Relaxed structures: Fm-3m AgCl(100) on Amm2 BaTiO3(100)

1 cell of AgCl(100) on 1 of BaTiO3(100), with [01-1] along [011]; the film is strained by +3.3% and +3.0% in the plane and −2.8% along its normal. The learned potential PET-MAD placed the film on the substrate, for up to three pairs of terminations. DFT then relaxed up to 6 Å on each side of the interface, with the rest of the substrate held and the rest of the film rigid, and the same atoms of each slab alone.

The interface (8 Ag, 5 Ba, 8 Cl, 15 O and 5 Ti atoms), relaxed in r2SCAN+rVV10:
41
Lattice="4.0134 0 0 0.0106 4.0134 0 0 0 53.76" pbc="T T F"
O 2.067 2.065 7.383
Ba 0.015 4.011 7.43
O 2.048 0.068 9.289
O 0.071 2.046 9.289
Ti 1.984 1.973 9.275
Ba 0.006 0.003 11.326
O 2.067 2.062 11.318
O 2.055 0.081 13.288
Ti 1.97 1.965 13.288
O 0.087 2.055 13.288
Ba 0.005 0.005 15.273
O 2.067 2.062 15.273
O 2.055 0.081 17.259
Ti 1.97 1.965 17.259
O 0.087 2.055 17.259
Ba 0.005 0.005 19.245
O 2.067 2.062 19.245
O 2.058 0.093 21.229
Ti 1.958 1.953 21.221
O 0.098 2.058 21.229
O 2.076 2.071 23.217
Ba 0.001 0.002 23.259
Ti 1.943 1.938 25.136
O 2.07 0.119 25.188
O 0.124 2.07 25.188
Ag 0.096 0.097 27.197
Cl 2.169 2.164 27.643
Cl 0.086 0.093 30.137
Ag 2.049 2.061 30.265
Ag 0.157 0.143 32.864
Cl 2.169 2.15 32.864
Cl 0.157 0.143 35.538
Ag 2.169 2.15 35.538
Ag 0.157 0.143 38.212
Cl 2.169 2.15 38.212
Cl 0.157 0.143 40.887
Ag 2.169 2.15 40.887
Cl 2.188 2.162 43.526
Ag 0.179 0.151 43.644
Ag 2.192 2.17 46.168
Cl 0.174 0.166 46.354

The strained slab of Fm-3m AgCl(100) alone (8 Ag and 8 Cl atoms), relaxed in r2SCAN+rVV10:
16
Lattice="4.0134 0 0 0.0106 4.0134 0 0 0 32" pbc="T T F"
Cl 2.19 1.512 6.562
Ag 0.176 3.248 6.912
Ag 2.215 2.184 9.198
Cl 0.199 0.185 9.358
Ag 0.18 0.155 11.975
Cl 2.192 2.161 11.975
Cl 0.18 0.155 14.649
Ag 2.192 2.161 14.649
Ag 0.18 0.155 17.324
Cl 2.192 2.161 17.324
Cl 0.18 0.155 19.998
Ag 2.192 2.161 19.998
Cl 2.211 2.173 22.637
Ag 0.202 0.163 22.756
Ag 2.215 2.182 25.28
Cl 0.197 0.178 25.466

The interface (8 Ag, 5 Ba, 8 Cl, 15 O and 5 Ti atoms), relaxed in r2SCAN+rVV10:
41
Lattice="4.0134 0 0 0.0106 4.0134 0 0 0 53.76" pbc="T T F"
O 2.101 0.146 7.205
O 0.157 2.097 7.204
Ti 1.956 1.95 7.325
Ba 0.008 0.006 9.122
O 2.075 2.068 9.204
O 2.066 0.1 11.191
Ti 1.951 1.947 11.206
O 0.108 2.064 11.19
Ba 0.005 0.005 13.171
O 2.067 2.062 13.171
O 2.055 0.081 15.157
Ti 1.97 1.965 15.157
O 0.087 2.055 15.157
Ba 0.005 0.005 17.143
O 2.067 2.062 17.143
O 2.055 0.081 19.129
Ti 1.97 1.965 19.129
O 0.087 2.055 19.129
Ba 0.007 0.008 21.095
O 2.067 2.061 21.11
O 2.049 0.074 23.105
O 0.082 2.049 23.105
Ti 1.979 1.978 23.125
Ba 0.01 0.013 24.981
O 2.068 2.061 25.063
Ag 2.058 2.049 27.463
Cl 0.081 0.079 27.964
Cl 2.064 2.051 30.354
Ag 3.973 3.936 30.569
Cl 0.361 0.404 33.077
Ag 2.373 2.411 33.077
Ag 0.361 0.404 35.751
Cl 2.373 2.411 35.751
Cl 0.361 0.404 38.425
Ag 2.373 2.411 38.425
Ag 0.361 0.404 41.1
Cl 2.373 2.411 41.1
Cl 0.379 0.416 43.739
Ag 2.395 2.419 43.857
Ag 0.384 0.424 46.382
Cl 2.39 2.434 46.567
